Relaxed structures: P63/mmc Mg(0001) on P63/mmc InSe(0001)

12 cells of Mg(0001) on 7 of InSe(0001), with [1-100] along [5-4-10]; the film is strained by −2.1% and −2.1% in the plane and +1.1% along its normal. The learned potential PET-MAD placed the film on the substrate, for up to three pairs of terminations. DFT then relaxed up to 6 Å on each side of the interface, with the rest of the substrate held and the rest of the film rigid, and the same atoms of each slab alone.

The strained slab of P63/mmc Mg(0001) alone (Mg60), relaxed in r2SCAN+rVV10:
60
Lattice="-2.0128 10.4589 0 -8.0513 -6.9726 0 0 0 24" pbc="T T F"
Mg -7.991 -4.776 6.742
Mg -4.971 -4.196 6.744
Mg -6.987 -1.869 6.742
Mg -3.967 -1.291 6.737
Mg -0.949 -0.708 6.744
Mg -8.998 0.455 6.741
Mg -2.957 1.615 6.741
Mg -7.989 3.36 6.744
Mg -4.971 3.939 6.742
Mg -1.952 4.522 6.744
Mg -3.965 6.846 6.741
Mg -5.977 1.035 6.757
Mg -6.313 -5.356 9.387
Mg -8.324 -3.031 9.388
Mg -5.304 -2.45 9.384
Mg -2.288 -1.871 9.384
Mg -7.32 -0.126 9.388
Mg -4.3 0.454 9.382
Mg -1.281 1.034 9.388
Mg -9.332 2.198 9.386
Mg -6.31 2.78 9.39
Mg -3.293 3.359 9.384
Mg -5.306 5.684 9.388
Mg -2.288 6.263 9.384
Mg -7.989 -4.776 12
Mg -4.97 -4.195 12
Mg -6.983 -1.871 12
Mg -3.963 -1.29 12
Mg -0.944 -0.709 12
Mg -8.995 0.453 12
Mg -5.976 1.034 12
Mg -2.957 1.616 12
Mg -7.989 3.359 12
Mg -4.97 3.94 12
Mg -1.951 4.521 12
Mg -3.963 6.845 12
Mg -6.31 -5.358 14.62
Mg -8.322 -3.034 14.62
Mg -5.303 -2.453 14.62
Mg -2.284 -1.872 14.62
Mg -7.316 -0.129 14.62
Mg -4.297 0.453 14.62
Mg -1.278 1.034 14.62
Mg -9.329 2.196 14.62
Mg -6.31 2.777 14.62
Mg -3.291 3.358 14.62
Mg -5.303 5.682 14.62
Mg -2.284 6.263 14.62
Mg -7.989 -4.776 17.263
Mg -4.969 -4.195 17.263
Mg -6.982 -1.871 17.263
Mg -3.963 -1.29 17.263
Mg -0.944 -0.709 17.263
Mg -8.995 0.453 17.263
Mg -5.976 1.034 17.263
Mg -2.957 1.616 17.263
Mg -7.989 3.359 17.263
Mg -4.969 3.94 17.263
Mg -1.95 4.521 17.263
Mg -3.963 6.845 17.263
